Relaxed point defects in BP (P63mc)

Each is one defect in a periodic cell, named by the atoms that it adds and removes. Nearby atoms may have rearranged, and its site needn't be the most stable one. Unless it was free, the lattice is the bulk crystal's, which may come from another functional.

One P vacancy (B90P89, charge -1, atomic moments summing to 0.9 μB), relaxed in r2SCAN:
179
Lattice="9.6137 0 0 4.8068 8.3257 0 0 0 26.2388" pbc="T T T"
B 6.426 1.858 0.004
B 8.02 4.629 0.006
B 6.414 7.41 0.006
B 9.623 7.408 -0.002
B 12.832 7.414 0.004
P 3.177 1.844 1.975
P 6.452 1.856 1.986
P 4.816 4.633 1.984
P 8.019 4.615 1.993
P 11.198 4.61 1.976
P 6.401 7.414 1.993
P 9.622 7.408 1.988
P 12.841 7.432 1.988
B 3.204 0.001 2.638
B 6.419 0.007 2.639
B 4.811 2.775 2.636
B 6.426 5.562 2.633
B 9.614 5.553 2.638
B 12.817 5.557 2.635
B 1.675 2.821 2.668
B 7.914 2.857 2.703
B 4.823 8.189 2.704
P 0.004 0 4.595
P 3.208 0.005 4.6
P 6.419 0.007 4.599
P 4.811 2.78 4.602
P 8.014 2.782 4.596
P 11.205 2.771 4.586
P 3.209 5.554 4.601
P 6.413 5.554 4.601
P 9.619 5.553 4.6
B 1.601 0.923 5.253
B 4.81 0.925 5.254
B 8.018 0.929 5.252
B 3.202 3.7 5.259
B 6.408 3.704 5.274
B 9.611 3.701 5.254
B 4.809 6.473 5.273
B 8.013 6.477 5.256
B 11.217 6.479 5.254
P 1.604 0.926 7.217
P 4.81 0.927 7.219
P 8.015 0.927 7.216
P 3.207 3.702 7.225
P 6.405 3.706 7.232
P 9.615 3.702 7.217
P 4.809 6.47 7.231
P 8.014 6.477 7.22
P 11.219 6.478 7.219
B 3.204 1.848 7.877
B 6.409 1.849 7.878
B 9.613 1.849 7.875
B 4.802 4.623 7.895
B 8.01 4.625 7.879
B 11.214 4.625 7.878
B 6.408 7.399 7.878
B 9.614 7.4 7.877
B 12.819 7.4 7.878
P 3.205 1.849 9.841
P 6.409 1.849 9.842
P 9.614 1.849 9.84
P 8.012 4.625 9.842
P 11.216 4.625 9.842
P 6.41 7.4 9.842
P 9.614 7.4 9.842
P 12.817 7.4 9.842
P 4.805 4.623 9.851
B 1.599 2.772 10.497
B 4.804 2.77 10.501
B 8.009 2.772 10.497
B 6.406 5.547 10.499
B 9.611 5.547 10.499
B 12.814 5.548 10.502
B 4.804 8.322 10.497
B 8.009 8.322 10.499
B 11.213 8.322 10.5
P 4.803 2.77 12.462
P 8.009 2.772 12.46
P 11.213 2.772 12.46
P 6.406 5.547 12.46
P 9.611 5.547 12.462
P 12.814 5.547 12.462
P 8.009 8.322 12.462
P 11.212 8.322 12.462
P 14.417 8.322 12.46
B 1.596 0.919 13.118
B 4.801 0.919 13.12
B 8.006 0.919 13.118
B 3.198 3.694 13.118
B 6.403 3.694 13.117
B 9.608 3.694 13.118
B 4.801 6.47 13.117
B 8.005 6.469 13.119
B 11.209 6.47 13.12
P 1.597 0.92 15.107
P 4.801 0.919 15.108
P 8.006 0.92 15.106
P 3.199 3.695 15.106
P 6.404 3.695 15.105
P 9.608 3.695 15.107
P 4.801 6.471 15.105
P 8.007 6.471 15.106
P 11.21 6.471 15.107
B 4.804 2.772 15.767
B 8.009 2.772 15.767
B 11.213 2.772 15.768
B 6.407 5.548 15.766
B 9.611 5.548 15.768
B 12.815 5.548 15.767
B 8.009 8.323 15.768
B 11.213 8.323 15.768
B 14.418 8.323 15.767
P 4.803 2.772 17.728
P 8.009 2.772 17.729
P 11.212 2.772 17.73
P 6.406 5.548 17.727
P 9.61 5.547 17.73
P 12.815 5.547 17.728
P 8.008 8.322 17.73
P 11.212 8.322 17.73
P 14.417 8.323 17.729
B 3.204 1.849 18.384
B 6.409 1.849 18.384
B 9.613 1.849 18.386
B 4.807 4.625 18.378
B 8.011 4.624 18.384
B 11.216 4.625 18.384
B 6.408 7.4 18.384
B 9.613 7.4 18.385
B 12.818 7.4 18.384
P 3.204 1.849 20.349
P 6.407 1.849 20.349
P 4.807 4.625 20.341
P 8.01 4.624 20.349
P 11.215 4.624 20.349
P 6.408 7.399 20.349
P 12.817 7.399 20.349
P 9.612 1.849 20.352
P 9.612 7.399 20.35
B 1.605 0.926 21.004
B 4.809 0.927 21.004
B 8.013 0.926 21.006
B 3.211 3.704 20.997
B 6.408 3.703 20.999
B 9.615 3.703 21.004
B 4.808 6.474 20.999
B 8.013 6.477 21.004
B 11.218 6.477 21.004
P 1.604 0.927 22.971
P 4.809 0.927 22.971
P 8.015 0.928 22.973
P 3.214 3.706 22.961
P 6.409 3.704 22.964
P 9.616 3.702 22.971
P 4.809 6.475 22.963
P 8.013 6.477 22.97
P 11.218 6.477 22.97
B 3.209 0.004 23.622
B 6.414 0.004 23.622
B 1.619 2.787 23.613
B 4.813 2.782 23.621
B 8.009 2.786 23.621
B 3.212 5.555 23.62
B 6.413 5.554 23.621
B 9.618 5.555 23.622
B 4.813 8.32 23.62
P 0.009 0.016 25.594
P 3.207 0.004 25.588
P 6.418 0.006 25.588
P 1.605 2.778 25.58
P 4.816 2.778 25.589
P 8.028 2.777 25.594
P 3.21 5.559 25.587
P 6.416 5.556 25.588
P 9.617 5.553 25.588
B 9.633 1.864 26.056
B 3.21 1.859 26.234
B 4.815 4.632 26.235
B 11.224 4.629 26.234

One P vacancy (B90P89, charge -2, atomic moments summing to 0.6 μB), relaxed in r2SCAN:
179
Lattice="9.6137 0 0 4.8068 8.3257 0 0 0 26.2388" pbc="T T T"
B 6.427 1.868 0.004
B 4.815 4.641 -0.002
B 8.02 4.635 0.004
B 6.411 7.42 0.004
B 9.623 7.417 -0.001
B 12.833 7.422 0.003
P 3.18 1.854 1.977
P 6.453 1.863 1.986
P 4.818 4.641 1.986
P 8.022 4.621 1.992
P 11.202 4.617 1.978
P 6.401 7.424 1.992
P 9.623 7.416 1.99
P 12.843 7.439 1.988
B 3.204 0.009 2.64
B 6.421 0.014 2.642
B 4.814 2.782 2.638
B 6.429 5.57 2.633
B 9.616 5.559 2.64
B 12.817 5.566 2.636
B 1.685 2.833 2.679
B 7.915 2.863 2.703
B 4.823 8.197 2.703
P 0.005 0.007 4.594
P 3.21 0.013 4.602
P 6.419 0.014 4.602
P 4.812 2.787 4.605
P 8.015 2.787 4.596
P 11.209 2.779 4.59
P 3.211 5.561 4.604
P 6.414 5.56 4.603
P 9.621 5.56 4.602
B 1.602 0.929 5.255
B 4.811 0.932 5.259
B 8.019 0.934 5.255
B 3.203 3.707 5.266
B 6.41 3.71 5.277
B 9.613 3.707 5.258
B 4.811 6.48 5.276
B 8.015 6.484 5.259
B 11.219 6.485 5.259
P 1.604 0.928 7.22
P 4.811 0.929 7.225
P 8.015 0.929 7.22
P 3.208 3.705 7.231
P 6.407 3.708 7.237
P 9.616 3.704 7.221
P 4.81 6.472 7.235
P 8.014 6.479 7.224
P 11.22 6.48 7.223
B 3.204 1.849 7.881
B 9.614 1.85 7.879
B 6.41 1.851 7.883
B 4.804 4.624 7.9
B 8.012 4.626 7.883
B 11.215 4.626 7.882
B 6.409 7.4 7.883
B 9.614 7.4 7.882
B 12.819 7.401 7.883
P 3.206 1.844 9.846
P 6.41 1.845 9.847
P 9.615 1.845 9.844
P 8.013 4.621 9.847
P 11.216 4.621 9.846
P 6.411 7.395 9.846
P 9.615 7.396 9.846
P 12.819 7.395 9.848
P 4.806 4.62 9.856
B 1.6 2.766 10.5
B 4.804 2.765 10.505
B 8.01 2.766 10.5
B 3.202 5.541 10.505
B 6.406 5.541 10.503
B 9.612 5.541 10.502
B 4.805 8.317 10.5
B 8.009 8.316 10.501
B 11.214 8.316 10.502
P 1.598 2.761 12.464
P 4.803 2.76 12.467
P 8.007 2.762 12.464
P 3.199 5.537 12.467
P 6.406 5.537 12.465
P 9.61 5.537 12.465
P 4.803 8.312 12.463
P 8.008 8.312 12.465
P 11.212 8.312 12.465
B 1.596 0.906 13.119
B 4.8 0.906 13.122
B 8.005 0.906 13.12
B 3.198 3.682 13.12
B 6.403 3.681 13.12
B 9.607 3.682 13.119
B 4.8 6.457 13.12
B 8.005 6.457 13.121
B 11.209 6.457 13.121
P 1.595 0.907 15.105
P 4.801 0.907 15.107
P 8.005 0.907 15.106
P 3.199 3.682 15.107
P 6.403 3.682 15.106
P 9.607 3.682 15.105
P 4.8 6.458 15.106
P 8.004 6.458 15.106
P 11.211 6.458 15.107
B 1.598 2.762 15.764
B 4.803 2.761 15.764
B 8.008 2.762 15.765
B 3.2 5.538 15.764
B 6.406 5.538 15.766
B 9.61 5.538 15.764
B 4.803 8.313 15.764
B 8.007 8.313 15.764
B 11.212 8.313 15.764
P 1.599 2.766 17.727
P 4.802 2.766 17.725
P 8.007 2.766 17.728
P 3.199 5.54 17.725
P 6.406 5.541 17.727
P 9.61 5.542 17.726
P 4.803 8.316 17.728
P 8.008 8.317 17.727
P 11.211 8.316 17.726
B 3.203 1.845 18.379
B 6.408 1.844 18.38
B 9.612 1.845 18.378
B 4.806 4.62 18.377
B 8.01 4.62 18.379
B 11.214 4.62 18.379
B 6.407 7.396 18.379
B 9.612 7.396 18.379
B 12.816 7.396 18.38
P 3.203 1.851 20.345
P 6.406 1.852 20.345
P 9.611 1.85 20.344
P 4.806 4.626 20.337
P 8.007 4.626 20.343
P 11.215 4.626 20.344
P 6.405 7.399 20.343
P 9.611 7.4 20.344
P 12.817 7.4 20.344
B 1.603 0.929 20.999
B 4.807 0.929 21
B 8.011 0.929 21
B 3.21 3.707 20.993
B 6.405 3.706 20.995
B 9.614 3.705 20.998
B 4.806 6.476 20.995
B 8.012 6.479 20.999
B 11.217 6.479 20.999
P 1.604 0.933 22.966
P 4.808 0.933 22.965
P 8.013 0.933 22.967
P 3.214 3.712 22.957
P 6.406 3.71 22.96
P 9.615 3.71 22.966
P 4.807 6.481 22.958
P 8.013 6.484 22.965
P 11.217 6.484 22.965
B 0.006 0.001 23.617
B 3.209 0.011 23.619
B 6.414 0.011 23.62
B 1.616 2.794 23.612
B 4.812 2.788 23.619
B 8.008 2.795 23.617
B 3.211 5.562 23.618
B 6.412 5.562 23.617
B 9.617 5.563 23.62
P 3.206 0.012 25.586
P 6.419 0.015 25.586
P 9.621 0.029 25.589
P 4.815 2.787 25.588
P 8.031 2.784 25.587
P 11.214 2.784 25.577
P 6.416 5.565 25.584
P 9.617 5.562 25.586
P 12.824 5.566 25.586
B 9.631 1.871 26.048
B 3.209 1.868 26.235
B 11.224 4.636 26.235

One B vacancy (B89P90, charge -3), relaxed in r2SCAN:
179
Lattice="9.6137 0 0 4.8068 8.3257 0 0 0 26.2388" pbc="T T T"
P 3.2 1.864 1.973
P 6.424 1.864 1.974
P 9.617 1.856 1.981
P 4.813 4.634 1.98
P 8.015 4.617 1.971
P 11.222 4.619 1.973
P 6.4 7.415 1.972
P 9.617 7.406 1.973
P 12.834 7.413 1.974
B 3.201 0.007 2.63
B 6.413 0.006 2.631
B 4.809 2.777 2.637
B 9.615 5.549 2.63
B 6.416 5.558 2.636
B 12.817 5.557 2.637
B 9.615 0.02 2.66
B 8.027 2.773 2.659
B 11.203 2.771 2.655
P 3.204 0.007 4.594
P 6.413 0.006 4.595
P 1.61 2.784 4.6
P 4.809 2.784 4.604
P 8.006 2.785 4.603
P 3.21 5.555 4.603
P 6.409 5.555 4.602
P 9.616 5.553 4.594
P 4.809 8.322 4.603
B 1.6 0.928 5.257
B 4.806 0.927 5.255
B 8.012 0.928 5.258
B 3.207 3.705 5.272
B 6.405 3.704 5.273
B 9.613 3.702 5.257
B 4.806 6.476 5.274
B 8.011 6.479 5.254
B 11.215 6.478 5.255
P 1.602 0.927 7.219
P 4.806 0.927 7.219
P 8.01 0.926 7.22
P 3.209 3.705 7.228
P 6.403 3.704 7.23
P 9.613 3.703 7.219
P 4.805 6.472 7.231
P 8.01 6.477 7.219
P 11.215 6.478 7.219
B 3.202 1.849 7.881
B 6.405 1.849 7.882
B 9.61 1.849 7.878
B 4.804 4.625 7.899
B 8.008 4.625 7.881
B 11.213 4.625 7.881
B 6.406 7.399 7.881
B 9.61 7.399 7.879
B 12.814 7.399 7.882
P 3.203 1.848 9.844
P 6.407 1.848 9.845
P 9.611 1.848 9.843
P 8.009 4.624 9.844
P 11.214 4.624 9.844
P 6.407 7.399 9.844
P 9.611 7.399 9.843
P 12.816 7.399 9.845
P 4.806 4.624 9.853
B 4.801 2.769 10.504
B 8.007 2.77 10.501
B 11.211 2.77 10.5
B 6.405 5.546 10.504
B 9.609 5.545 10.501
B 12.812 5.545 10.505
B 8.007 8.321 10.501
B 11.211 8.32 10.502
B 14.415 8.32 10.501
P 4.801 2.768 12.465
P 8.007 2.769 12.464
P 11.21 2.769 12.463
P 6.405 5.545 12.465
P 9.608 5.544 12.463
P 12.812 5.544 12.465
P 8.006 8.319 12.463
P 11.21 8.319 12.464
P 14.415 8.32 12.464
B 1.594 0.914 13.121
B 4.799 0.914 13.122
B 8.004 0.915 13.121
B 3.197 3.69 13.121
B 6.402 3.69 13.121
B 9.605 3.69 13.121
B 4.799 6.466 13.121
B 8.004 6.466 13.121
B 11.208 6.466 13.121
P 1.595 0.915 15.108
P 4.8 0.915 15.107
P 8.005 0.915 15.109
P 3.198 3.69 15.106
P 6.404 3.69 15.107
P 9.606 3.69 15.108
P 4.8 6.467 15.107
P 8.005 6.466 15.107
P 11.209 6.467 15.106
B 1.598 2.769 15.769
B 4.802 2.768 15.765
B 8.008 2.769 15.77
B 6.406 5.545 15.766
B 9.61 5.545 15.768
B 12.812 5.545 15.764
B 4.803 8.32 15.77
B 8.008 8.32 15.769
B 11.211 8.32 15.768
P 4.802 2.771 17.726
P 8.008 2.771 17.733
P 11.212 2.771 17.733
P 6.405 5.546 17.728
P 9.611 5.547 17.731
P 12.813 5.546 17.725
P 8.008 8.322 17.732
P 11.212 8.322 17.731
P 14.417 8.322 17.733
B 3.205 1.849 18.385
B 6.407 1.85 18.385
B 9.613 1.849 18.389
B 4.806 4.624 18.373
B 8.01 4.625 18.386
B 11.215 4.626 18.385
B 6.409 7.399 18.386
B 9.613 7.4 18.386
B 12.817 7.398 18.385
P 4.809 4.627 20.33
P 3.205 1.852 20.352
P 6.409 1.854 20.352
P 9.613 1.85 20.358
P 8.01 4.626 20.352
P 11.217 4.626 20.352
P 6.407 7.399 20.351
P 9.613 7.401 20.353
P 12.819 7.4 20.352
B 1.607 0.928 21.008
B 4.81 0.93 21.005
B 8.011 0.927 21.009
B 3.216 3.709 20.994
B 6.402 3.711 20.994
B 9.617 3.705 21.008
B 4.81 6.468 20.995
B 8.014 6.479 21.006
B 11.219 6.479 21.005
P 1.597 0.931 22.977
P 4.809 0.931 22.974
P 8.019 0.934 22.978
P 3.206 3.706 22.962
P 6.412 3.707 22.962
P 9.613 3.696 22.978
P 4.811 6.482 22.963
P 8.014 6.48 22.974
P 11.22 6.481 22.974
B 3.206 0.01 23.621
B 6.417 0.01 23.623
B 1.62 2.789 23.622
B 4.812 2.788 23.618
B 8 2.793 23.628
B 3.214 5.557 23.618
B 6.412 5.557 23.62
B 9.62 5.553 23.62
B 4.812 8.317 23.629
P 3.198 0.011 25.588
P 6.424 0.013 25.59
P 9.625 0.066 25.583
P 4.822 2.778 25.587
P 8.063 2.761 25.582
P 11.211 2.774 25.575
P 9.616 5.543 25.587
P 6.424 5.566 25.591
P 12.822 5.57 25.588
B 3.211 1.874 26.218
B 6.43 1.878 26.219
B 4.817 4.638 26.226
B 8.003 4.612 26.211
B 11.235 4.624 26.217
B 6.389 7.41 26.211
B 9.621 7.408 26.219
B 12.851 7.415 26.217

One B vacancy (B89P90, charge -1), relaxed in r2SCAN:
179
Lattice="9.6137 0 0 4.8068 8.3257 0 0 0 26.2388" pbc="T T T"
B 6.46 1.865 0.013
B 4.814 4.632 -0.001
B 8.006 4.661 0
B 6.43 7.383 -0.002
B 12.857 7.43 0.008
P 3.173 1.846 1.974
P 9.548 1.817 1.98
P 6.405 1.853 1.993
P 4.798 4.622 1.986
P 7.998 4.619 1.992
P 11.196 4.604 1.973
P 6.393 7.398 1.99
P 9.611 7.401 1.985
P 12.817 7.397 1.991
B 4.785 2.766 2.637
B 11.173 2.753 2.631
B 9.601 5.544 2.639
B 12.798 5.539 2.637
B 7.998 8.32 2.639
B 11.21 8.323 2.647
B 8.001 2.77 2.677
B 6.398 5.547 2.651
B 14.407 8.323 2.675
P 4.791 2.772 4.605
P 7.989 2.777 4.619
P 11.198 2.768 4.596
P 6.395 5.545 4.613
P 9.604 5.546 4.603
P 12.806 5.542 4.605
P 8.001 8.323 4.603
P 11.208 8.323 4.607
P 14.409 8.31 4.618
B 1.587 0.917 5.26
B 4.794 0.919 5.26
B 7.999 0.919 5.266
B 3.186 3.691 5.263
B 6.388 3.695 5.275
B 9.597 3.694 5.261
B 4.79 6.464 5.275
B 7.999 6.469 5.259
B 11.203 6.47 5.261
P 1.594 0.921 7.223
P 4.798 0.921 7.224
P 8.002 0.921 7.226
P 3.195 3.696 7.227
P 6.394 3.697 7.232
P 9.605 3.697 7.224
P 4.795 6.466 7.232
P 8.002 6.472 7.223
P 11.207 6.471 7.225
B 3.194 1.844 7.881
B 6.397 1.844 7.883
B 9.603 1.845 7.88
B 4.793 4.618 7.892
B 7.999 4.62 7.88
B 11.204 4.62 7.882
B 6.397 7.394 7.88
B 9.603 7.395 7.88
B 12.807 7.394 7.884
P 3.198 1.847 9.845
P 6.402 1.846 9.845
P 9.608 1.847 9.844
P 4.799 4.622 9.85
P 8.005 4.623 9.844
P 11.209 4.623 9.845
P 6.403 7.397 9.844
P 9.607 7.398 9.844
P 12.811 7.397 9.846
B 4.798 2.769 10.502
B 8.003 2.77 10.499
B 11.207 2.77 10.5
B 6.4 5.545 10.5
B 9.605 5.545 10.5
B 12.809 5.545 10.503
B 8.003 8.32 10.499
B 11.207 8.32 10.501
B 14.412 8.321 10.499
P 4.801 2.771 12.463
P 8.007 2.772 12.461
P 11.211 2.772 12.463
P 6.404 5.547 12.461
P 9.608 5.547 12.462
P 12.812 5.548 12.464
P 8.006 8.322 12.462
P 11.21 8.322 12.463
P 14.415 8.323 12.461
B 1.595 0.919 13.118
B 4.799 0.919 13.119
B 8.004 0.92 13.118
B 3.197 3.695 13.119
B 6.402 3.694 13.117
B 9.606 3.695 13.119
B 4.799 6.471 13.117
B 8.004 6.47 13.118
B 11.208 6.47 13.12
P 1.6 0.923 15.107
P 4.804 0.922 15.106
P 8.009 0.922 15.106
P 3.202 3.698 15.107
P 6.407 3.697 15.104
P 9.611 3.698 15.107
P 4.804 6.473 15.104
P 8.009 6.473 15.105
P 11.213 6.473 15.107
B 0.001 0 15.766
B 3.205 0 15.766
B 6.41 0 15.767
B 1.603 2.775 15.767
B 4.809 2.774 15.765
B 8.012 2.775 15.766
B 3.205 5.552 15.766
B 6.41 5.551 15.762
B 9.614 5.551 15.767
P 0.003 0.002 17.728
P 3.208 0.001 17.728
P 6.413 0.001 17.729
P 1.606 2.777 17.729
P 4.812 2.776 17.726
P 8.015 2.776 17.728
P 3.208 5.554 17.726
P 6.413 5.552 17.722
P 9.617 5.553 17.728
B 3.214 1.854 18.38
B 6.417 1.854 18.384
B 9.62 1.855 18.382
B 4.815 4.63 18.374
B 8.017 4.63 18.378
B 11.224 4.632 18.381
B 6.416 7.403 18.379
B 9.621 7.405 18.384
B 12.826 7.406 18.385
P 3.217 1.855 20.344
P 9.624 1.857 20.347
P 4.819 4.632 20.334
P 8.019 4.632 20.342
P 11.227 4.634 20.344
P 6.418 7.404 20.342
P 9.624 7.407 20.349
P 6.422 1.856 20.351
P 12.83 7.409 20.351
B 1.618 0.93 20.992
B 4.822 0.934 21.003
B 8.028 0.936 21.014
B 3.224 3.712 20.987
B 6.419 3.712 20.997
B 9.625 3.714 20.992
B 4.821 6.478 20.996
B 8.023 6.483 20.999
B 11.231 6.486 21.003
P 3.228 3.715 22.948
P 1.62 0.927 22.952
P 4.827 0.932 22.97
P 8.041 0.942 22.987
P 6.427 3.713 22.965
P 9.627 3.717 22.95
P 4.825 6.486 22.963
P 8.023 6.484 22.965
P 11.232 6.49 22.97
B 0.034 0.004 23.635
B 3.225 0.01 23.617
B 6.438 0.018 23.625
B 1.628 2.791 23.576
B 4.826 2.788 23.615
B 8.037 2.803 23.637
B 3.224 5.562 23.616
B 6.424 5.56 23.62
B 9.631 5.566 23.617
P 11.173 2.76 25.497
P 0.098 0.023 25.597
P 6.449 0.022 25.589
P 4.819 2.791 25.577
P 8.083 2.861 25.599
P 3.219 5.555 25.579
P 6.42 5.561 25.585
P 9.619 5.573 25.583
P 8.028 8.321 25.583
B 3.16 1.84 26.23
B 11.19 4.599 26.226
B 9.644 7.422 26.235

One B vacancy (B89P90, charge -2, atomic moments summing to 0.6 μB), relaxed in r2SCAN:
179
Lattice="9.6137 0 0 4.8068 8.3257 0 0 0 26.2388" pbc="T T T"
P 9.609 1.849 1.994
P 3.195 1.859 1.982
P 6.424 1.861 1.982
P 4.81 4.63 1.982
P 8.012 4.618 1.977
P 11.217 4.617 1.981
P 6.4 7.408 1.977
P 9.618 7.406 1.979
P 12.833 7.41 1.98
B 3.2 0.002 2.634
B 6.414 0.004 2.636
B 4.806 2.774 2.638
B 9.612 5.549 2.634
B 6.412 5.554 2.641
B 12.815 5.553 2.639
B 9.616 0.013 2.666
B 8.024 2.774 2.666
B 11.2 2.769 2.66
P 3.204 0.003 4.598
P 6.412 0.003 4.598
P 1.61 2.782 4.607
P 4.808 2.781 4.605
P 8.005 2.784 4.609
P 3.208 5.551 4.605
P 6.407 5.551 4.605
P 9.615 5.552 4.598
P 4.809 8.318 4.609
B 1.6 0.925 5.259
B 4.805 0.925 5.255
B 8.011 0.926 5.259
B 3.207 3.703 5.272
B 6.404 3.701 5.274
B 9.612 3.7 5.259
B 4.804 6.472 5.274
B 8.009 6.475 5.255
B 11.214 6.476 5.255
P 1.602 0.925 7.219
P 4.806 0.925 7.219
P 8.01 0.925 7.22
P 3.208 3.703 7.228
P 6.402 3.702 7.229
P 9.613 3.701 7.22
P 4.804 6.47 7.23
P 8.01 6.476 7.219
P 11.215 6.476 7.219
B 3.202 1.848 7.879
B 6.405 1.847 7.88
B 9.61 1.848 7.877
B 4.803 4.623 7.896
B 8.007 4.623 7.879
B 11.213 4.624 7.879
B 6.405 7.398 7.879
B 9.61 7.398 7.877
B 12.814 7.398 7.88
P 3.203 1.849 9.842
P 6.406 1.848 9.842
P 9.611 1.849 9.84
P 8.009 4.624 9.842
P 11.213 4.624 9.842
P 6.407 7.399 9.842
P 9.611 7.399 9.841
P 12.815 7.399 9.842
P 4.805 4.624 9.851
B 4.802 2.771 10.502
B 8.006 2.771 10.499
B 11.211 2.771 10.499
B 6.405 5.547 10.502
B 9.608 5.547 10.499
B 12.812 5.547 10.502
B 8.006 8.322 10.499
B 11.21 8.322 10.5
B 14.415 8.322 10.498
P 4.802 2.77 12.462
P 8.007 2.772 12.461
P 11.211 2.772 12.461
P 6.405 5.547 12.462
P 9.609 5.547 12.462
P 12.812 5.547 12.463
P 8.007 8.322 12.462
P 11.211 8.322 12.462
P 14.416 8.322 12.461
B 1.595 0.919 13.12
B 4.799 0.918 13.12
B 8.004 0.919 13.12
B 3.197 3.694 13.119
B 6.402 3.694 13.119
B 9.606 3.694 13.12
B 4.799 6.47 13.119
B 8.004 6.47 13.12
B 11.208 6.47 13.12
P 1.596 0.92 15.108
P 4.801 0.919 15.107
P 8.005 0.92 15.108
P 3.198 3.695 15.107
P 6.404 3.695 15.106
P 9.608 3.695 15.108
P 4.801 6.471 15.106
P 8.006 6.471 15.108
P 11.209 6.471 15.107
B 4.804 2.771 15.766
B 8.008 2.773 15.77
B 11.213 2.773 15.77
B 6.406 5.548 15.766
B 9.611 5.548 15.769
B 12.814 5.549 15.766
B 8.009 8.323 15.769
B 11.213 8.323 15.769
B 14.417 8.323 15.77
P 4.804 2.772 17.727
P 8.009 2.772 17.733
P 11.213 2.773 17.733
P 6.406 5.548 17.727
P 9.611 5.548 17.732
P 12.815 5.549 17.727
P 8.009 8.323 17.732
P 11.213 8.323 17.732
P 14.417 8.323 17.733
B 6.409 1.85 18.385
B 3.206 1.85 18.385
B 9.614 1.85 18.388
B 4.806 4.624 18.372
B 8.01 4.626 18.384
B 11.217 4.627 18.385
B 6.409 7.4 18.384
B 9.614 7.401 18.387
B 12.818 7.4 18.385
P 4.806 4.625 20.331
P 8.009 4.627 20.349
P 6.408 7.398 20.349
P 3.205 1.851 20.351
P 6.41 1.852 20.352
P 9.614 1.85 20.354
P 11.217 4.627 20.35
P 9.615 7.402 20.354
P 12.82 7.4 20.351
B 1.607 0.926 21.002
B 4.811 0.93 21.005
B 8.014 0.928 21.009
B 3.213 3.707 20.994
B 6.403 3.709 20.993
B 9.616 3.707 21
B 4.81 6.466 20.993
B 8.014 6.479 21.004
B 11.221 6.479 21.005
P 1.6 0.924 22.968
P 4.812 0.928 22.973
P 8.025 0.933 22.978
P 3.208 3.705 22.961
P 6.412 3.706 22.96
P 9.612 3.704 22.965
P 4.811 6.478 22.958
P 8.012 6.479 22.972
P 11.22 6.481 22.973
B 3.21 0.008 23.621
B 6.422 0.01 23.622
B 1.611 2.784 23.608
B 4.813 2.784 23.618
B 8.006 2.795 23.622
B 3.213 5.555 23.618
B 6.411 5.555 23.619
B 9.62 5.557 23.62
B 4.817 8.311 23.624
P 0.036 0.048 25.578
P 3.201 0.001 25.588
P 6.432 0.014 25.59
P 4.816 2.78 25.586
P 8.075 2.797 25.574
P 11.196 2.78 25.554
P 6.421 5.561 25.589
P 9.613 5.557 25.588
P 12.822 5.562 25.587
B 3.184 1.855 26.232
B 6.446 1.871 26.23
B 4.814 4.634 26.231
B 8.003 4.629 26.22
B 11.212 4.62 26.229
B 6.399 7.396 26.219
B 9.627 7.415 26.226
B 12.853 7.417 26.226
